Relaxed structures from a DFT study of CH3CCH2 adsorbed on Al-terminated Al3Ti(110)

They can include metastable forms and reference structures, such as a clean host or a free molecule. Learned potentials proposed many of the starting structures, and made any amorphous part.

A slab (Al66C3H5Ti18), relaxed in rev-vdW-DF2 with the first 48 atoms held:
92
Lattice="10.842 0 0 -2.7105 12.9145 0 0 0 25" pbc="T T F"
Al 1.355 2.152 6
Al 4.066 2.152 6
Al 6.776 2.152 6
Al 9.487 2.152 6
Al -1.355 6.457 6
Al 1.355 6.457 6
Al 4.066 6.457 6
Al 6.776 6.457 6
Al -1.355 10.762 6
Al 1.355 10.762 6
Al 4.066 10.762 6
Al 6.776 10.762 6
Al 0 0 7.355
Ti 2.711 0 7.355
Al 5.421 0 7.355
Ti 8.132 0 7.355
Ti 0 4.305 7.355
Al 2.71 4.305 7.355
Ti 5.421 4.305 7.355
Al 8.132 4.305 7.355
Al 0 8.61 7.355
Ti 2.711 8.61 7.355
Al 5.421 8.61 7.355
Ti 8.131 8.61 7.355
Al 1.355 2.152 8.71
Al 4.066 2.152 8.71
Al 6.776 2.152 8.71
Al 9.487 2.152 8.71
Al -1.355 6.457 8.71
Al 1.355 6.457 8.71
Al 4.066 6.457 8.71
Al 6.776 6.457 8.71
Al -1.355 10.762 8.71
Al 1.355 10.762 8.71
Al 4.066 10.762 8.71
Al 6.776 10.762 8.71
Ti 0 0 10.066
Al 2.711 0 10.066
Ti 5.421 0 10.066
Al 8.132 0 10.066
Al 0 4.305 10.066
Ti 2.71 4.305 10.066
Al 5.421 4.305 10.066
Ti 8.132 4.305 10.066
Ti 0 8.61 10.066
Al 2.711 8.61 10.066
Ti 5.421 8.61 10.066
Al 8.131 8.61 10.066
Al 6.769 2.142 11.407
Al 1.356 2.151 11.403
Al 9.486 2.152 11.405
Al -1.35 6.462 11.412
Al 1.357 6.457 11.407
Al 4.069 6.457 11.394
Al 6.78 6.458 11.404
Al -1.354 10.761 11.405
Al 1.355 10.764 11.406
Al 4.068 10.763 11.4
Al 6.775 10.761 11.405
Al 4.071 2.153 11.45
Ti 5.435 4.33 12.745
Ti 0.006 4.309 12.779
Ti 2.712 8.622 12.781
Ti 8.136 8.615 12.783
Ti -0.011 12.907 12.764
Ti 5.428 12.913 12.761
Al 5.421 0.031 12.888
Al 2.732 4.279 12.992
Al 8.132 4.312 13.001
Al 0.004 8.616 12.967
Al 5.424 8.624 12.956
Al 8.129 12.909 12.951
Al 4.069 6.474 14.034
Al 4.063 10.772 14.046
Al 1.337 2.143 14.054
Al 6.82 2.142 14.136
Al 9.507 2.151 14.052
Al -1.348 6.466 14.066
Al 1.36 6.46 14.059
Al 6.78 6.475 14.051
Al -1.352 10.771 14.058
Al 1.356 10.785 14.059
Al 6.773 10.774 14.059
Al 4.008 2.075 14.202
H 6.175 0.378 15.849
C 5.214 2.328 15.817
H 4.733 4.45 16.042
C 6.173 1.41 16.211
C 5.094 3.594 16.63
H 6.851 1.62 17.05
H 6.042 3.877 17.119
H 4.351 3.41 17.427

A slab (Al66C3H5Ti18), relaxed in rev-vdW-DF2 with the first 48 atoms held:
92
Lattice="10.842 0 0 -2.7105 12.9145 0 0 0 25" pbc="T T F"
Al 1.355 2.152 6
Al 4.066 2.152 6
Al 6.776 2.152 6
Al 9.487 2.152 6
Al -1.355 6.457 6
Al 1.355 6.457 6
Al 4.066 6.457 6
Al 6.776 6.457 6
Al -1.355 10.762 6
Al 1.355 10.762 6
Al 4.066 10.762 6
Al 6.776 10.762 6
Al 0 0 7.355
Ti 2.711 0 7.355
Al 5.421 0 7.355
Ti 8.132 0 7.355
Ti 0 4.305 7.355
Al 2.71 4.305 7.355
Ti 5.421 4.305 7.355
Al 8.132 4.305 7.355
Al 0 8.61 7.355
Ti 2.711 8.61 7.355
Al 5.421 8.61 7.355
Ti 8.131 8.61 7.355
Al 1.355 2.152 8.71
Al 4.066 2.152 8.71
Al 6.776 2.152 8.71
Al 9.487 2.152 8.71
Al -1.355 6.457 8.71
Al 1.355 6.457 8.71
Al 4.066 6.457 8.71
Al 6.776 6.457 8.71
Al -1.355 10.762 8.71
Al 1.355 10.762 8.71
Al 4.066 10.762 8.71
Al 6.776 10.762 8.71
Ti 0 0 10.066
Al 2.711 0 10.066
Ti 5.421 0 10.066
Al 8.132 0 10.066
Al 0 4.305 10.066
Ti 2.71 4.305 10.066
Al 5.421 4.305 10.066
Ti 8.132 4.305 10.066
Ti 0 8.61 10.066
Al 2.711 8.61 10.066
Ti 5.421 8.61 10.066
Al 8.131 8.61 10.066
Al 1.357 2.153 11.41
Al 4.062 2.154 11.41
Al 6.776 2.157 11.397
Al 9.486 2.154 11.404
Al -1.354 6.455 11.404
Al 1.359 6.454 11.407
Al 4.067 6.459 11.403
Al 6.78 6.455 11.398
Al -1.354 10.758 11.404
Al 1.357 10.759 11.408
Al 4.071 10.763 11.41
Al 6.771 10.758 11.452
Ti 8.127 0.04 12.722
Ti 0.002 4.303 12.785
Ti 5.42 4.314 12.782
Ti 2.708 8.606 12.77
Ti 8.145 8.598 12.759
Ti -0.004 12.909 12.781
Al 0.004 8.595 12.948
Al 5.426 8.636 12.913
Al 5.427 0.001 12.971
Al 2.711 4.306 12.965
Al 8.133 4.306 12.959
Al 8.114 12.902 12.994
Al 6.771 2.163 14.046
Al 6.779 6.473 14.042
Al 9.482 2.149 14.057
Al 1.357 2.15 14.062
Al 4.061 2.154 14.065
Al -1.355 6.46 14.056
Al 1.361 6.46 14.06
Al 4.065 6.47 14.05
Al -1.349 10.739 14.052
Al 1.344 10.746 14.057
Al 4.026 10.735 14.127
Al 6.807 10.725 14.198
C 5.613 10.53 15.85
H 4.721 12.504 15.801
H 5.792 8.367 16.042
C 4.704 11.496 16.229
C 5.684 9.269 16.667
H 4.042 11.352 17.093
H 4.81 9.141 17.328
H 6.589 9.312 17.299

A slab (Al66C3H5Ti18), relaxed in rev-vdW-DF2 with the first 48 atoms held:
92
Lattice="10.842 0 0 -2.7105 12.9145 0 0 0 25" pbc="T T F"
Al 1.355 2.152 6
Al 4.066 2.152 6
Al 6.776 2.152 6
Al 9.487 2.152 6
Al -1.355 6.457 6
Al 1.355 6.457 6
Al 4.066 6.457 6
Al 6.776 6.457 6
Al -1.355 10.762 6
Al 1.355 10.762 6
Al 4.066 10.762 6
Al 6.776 10.762 6
Al 0 0 7.355
Ti 2.711 0 7.355
Al 5.421 0 7.355
Ti 8.132 0 7.355
Ti 0 4.305 7.355
Al 2.71 4.305 7.355
Ti 5.421 4.305 7.355
Al 8.132 4.305 7.355
Al 0 8.61 7.355
Ti 2.711 8.61 7.355
Al 5.421 8.61 7.355
Ti 8.131 8.61 7.355
Al 1.355 2.152 8.71
Al 4.066 2.152 8.71
Al 6.776 2.152 8.71
Al 9.487 2.152 8.71
Al -1.355 6.457 8.71
Al 1.355 6.457 8.71
Al 4.066 6.457 8.71
Al 6.776 6.457 8.71
Al -1.355 10.762 8.71
Al 1.355 10.762 8.71
Al 4.066 10.762 8.71
Al 6.776 10.762 8.71
Ti 0 0 10.066
Al 2.711 0 10.066
Ti 5.421 0 10.066
Al 8.132 0 10.066
Al 0 4.305 10.066
Ti 2.71 4.305 10.066
Al 5.421 4.305 10.066
Ti 8.132 4.305 10.066
Ti 0 8.61 10.066
Al 2.711 8.61 10.066
Ti 5.421 8.61 10.066
Al 8.131 8.61 10.066
Al 1.35 2.148 11.393
Al 6.767 2.159 11.379
Al 9.474 2.158 11.407
Al 4.077 6.434 11.418
Al -1.348 6.458 11.414
Al 1.37 6.454 11.397
Al 6.784 6.469 11.38
Al -1.349 10.767 11.406
Al 1.362 10.768 11.411
Al 4.066 10.767 11.411
Al 6.775 10.759 11.406
Al 4.077 2.162 11.453
Ti 2.707 0.004 12.785
Ti 8.129 0.02 12.786
Al 2.681 4.247 12.809
Ti 0.008 4.311 12.763
Ti 2.743 8.588 12.811
Ti 8.172 8.634 12.772
Al 5.424 0.024 12.947
Al 8.173 4.357 12.925
Ti 5.441 4.269 12.982
Al 0.038 8.624 12.97
Al 5.457 8.601 12.993
Al 8.127 12.913 12.957
Al 6.847 2.189 13.99
Al 1.401 6.443 14.038
Al 6.92 6.551 13.993
Al 1.296 2.163 14.051
Al 9.499 2.176 14.054
Al 4.133 6.356 14.059
Al -1.279 6.479 14.074
Al -1.333 10.776 14.062
Al 1.379 10.758 14.066
Al 4.087 10.767 14.064
Al 6.79 10.778 14.06
Al 3.919 2.028 14.156
C 5.272 3.211 15.066
C 4.818 4.629 15.297
H 3.791 4.649 15.717
H 5.486 5.139 16.017
H 6.346 1.626 16.254
C 5.98 2.669 16.339
H 6.838 3.304 16.633
H 5.266 2.665 17.181

A slab (Al66C3H5Ti18), relaxed in rev-vdW-DF2 with the first 48 atoms held:
92
Lattice="10.842 0 0 -2.7105 12.9145 0 0 0 25" pbc="T T F"
Al 1.355 2.152 6
Al 4.066 2.152 6
Al 6.776 2.152 6
Al 9.487 2.152 6
Al -1.355 6.457 6
Al 1.355 6.457 6
Al 4.066 6.457 6
Al 6.776 6.457 6
Al -1.355 10.762 6
Al 1.355 10.762 6
Al 4.066 10.762 6
Al 6.776 10.762 6
Al 0 0 7.355
Ti 2.711 0 7.355
Al 5.421 0 7.355
Ti 8.132 0 7.355
Ti 0 4.305 7.355
Al 2.71 4.305 7.355
Ti 5.421 4.305 7.355
Al 8.132 4.305 7.355
Al 0 8.61 7.355
Ti 2.711 8.61 7.355
Al 5.421 8.61 7.355
Ti 8.131 8.61 7.355
Al 1.355 2.152 8.71
Al 4.066 2.152 8.71
Al 6.776 2.152 8.71
Al 9.487 2.152 8.71
Al -1.355 6.457 8.71
Al 1.355 6.457 8.71
Al 4.066 6.457 8.71
Al 6.776 6.457 8.71
Al -1.355 10.762 8.71
Al 1.355 10.762 8.71
Al 4.066 10.762 8.71
Al 6.776 10.762 8.71
Ti 0 0 10.066
Al 2.711 0 10.066
Ti 5.421 0 10.066
Al 8.132 0 10.066
Al 0 4.305 10.066
Ti 2.71 4.305 10.066
Al 5.421 4.305 10.066
Ti 8.132 4.305 10.066
Ti 0 8.61 10.066
Al 2.711 8.61 10.066
Ti 5.421 8.61 10.066
Al 8.131 8.61 10.066
Al 4.072 2.146 11.393
Al 6.788 2.157 11.408
Al 9.495 2.161 11.381
Al 1.343 6.434 11.419
Al 4.049 6.454 11.398
Al 6.768 6.458 11.412
Al 9.479 6.468 11.378
Al -1.359 10.767 11.408
Al 1.354 10.761 11.409
Al 4.063 10.762 11.411
Al 6.77 10.773 11.406
Al 1.345 2.162 11.45
Ti 2.716 0.003 12.786
Ti 8.133 0.021 12.785
Al 2.74 4.251 12.807
Ti 5.412 4.312 12.763
Ti 2.68 8.582 12.808
Ti 8.09 8.64 12.775
Al -0.003 0.03 12.942
Al 8.089 4.356 12.927
Ti -0.021 4.267 12.981
Al -0.034 8.597 12.993
Al 5.383 8.627 12.973
Al 2.714 12.908 12.963
Al 9.412 2.19 13.992
Al 4.022 6.443 14.04
Al 9.343 6.548 13.991
Al 4.127 2.163 14.051
Al 6.762 2.174 14.057
Al 1.287 6.353 14.061
Al 6.7 6.479 14.071
Al -1.369 10.768 14.06
Al 1.336 10.758 14.064
Al 4.045 10.767 14.067
Al 6.753 10.785 14.059
Al 1.505 2.032 14.152
C 0.147 3.207 15.066
C 0.584 4.63 15.297
H 1.604 4.662 15.733
H -0.097 5.136 16.008
H 9.942 1.607 16.264
C -0.546 2.655 16.345
H 9.432 3.28 16.644
H 0.173 2.662 17.182

A slab (Al66C3H5Ti18), relaxed in rev-vdW-DF2 with the first 48 atoms held:
92
Lattice="10.842 0 0 -2.7105 12.9145 0 0 0 25" pbc="T T F"
Al 1.355 2.152 6
Al 4.066 2.152 6
Al 6.776 2.152 6
Al 9.487 2.152 6
Al -1.355 6.457 6
Al 1.355 6.457 6
Al 4.066 6.457 6
Al 6.776 6.457 6
Al -1.355 10.762 6
Al 1.355 10.762 6
Al 4.066 10.762 6
Al 6.776 10.762 6
Al 0 0 7.355
Ti 2.711 0 7.355
Al 5.421 0 7.355
Ti 8.132 0 7.355
Ti 0 4.305 7.355
Al 2.71 4.305 7.355
Ti 5.421 4.305 7.355
Al 8.132 4.305 7.355
Al 0 8.61 7.355
Ti 2.711 8.61 7.355
Al 5.421 8.61 7.355
Ti 8.131 8.61 7.355
Al 1.355 2.152 8.71
Al 4.066 2.152 8.71
Al 6.776 2.152 8.71
Al 9.487 2.152 8.71
Al -1.355 6.457 8.71
Al 1.355 6.457 8.71
Al 4.066 6.457 8.71
Al 6.776 6.457 8.71
Al -1.355 10.762 8.71
Al 1.355 10.762 8.71
Al 4.066 10.762 8.71
Al 6.776 10.762 8.71
Ti 0 0 10.066
Al 2.711 0 10.066
Ti 5.421 0 10.066
Al 8.132 0 10.066
Al 0 4.305 10.066
Ti 2.71 4.305 10.066
Al 5.421 4.305 10.066
Ti 8.132 4.305 10.066
Ti 0 8.61 10.066
Al 2.711 8.61 10.066
Ti 5.421 8.61 10.066
Al 8.131 8.61 10.066
Al 4.06 2.151 11.412
Al 6.774 2.155 11.408
Al 9.485 2.156 11.403
Al 1.351 6.459 11.398
Al 4.064 6.456 11.403
Al 6.772 6.46 11.407
Al 9.485 6.46 11.404
Al -1.355 10.761 11.404
Al 1.356 10.758 11.397
Al 4.069 10.761 11.41
Al 6.774 10.761 11.41
Al 1.36 2.157 11.451
Ti 0.004 12.875 12.723
Ti 8.134 0.006 12.781
Ti -0.015 4.317 12.758
Ti 5.422 4.309 12.771
Ti 2.71 8.601 12.782
Ti 8.129 8.611 12.785
Al 2.704 4.279 12.913
Al 8.126 4.32 12.948
Al 0.016 0.013 12.994
Al 5.414 0 12.972
Al -0.002 8.609 12.959
Al 5.42 8.609 12.965
Al 1.351 6.442 14.042
Al 1.36 10.752 14.045
Al 4.104 2.182 14.13
Al 6.786 2.168 14.058
Al 9.478 2.175 14.051
Al 4.065 6.446 14.05
Al 6.769 6.454 14.06
Al 9.485 6.454 14.056
Al -1.352 10.765 14.057
Al 4.069 10.761 14.066
Al 6.774 10.764 14.062
Al 1.321 2.192 14.193
H 3.398 0.408 15.796
C 2.51 2.384 15.846
H 2.377 4.55 16.037
C 3.413 1.416 16.228
C 2.434 3.645 16.664
H 4.071 1.555 17.097
H 1.504 3.625 17.258
H 3.284 3.749 17.36
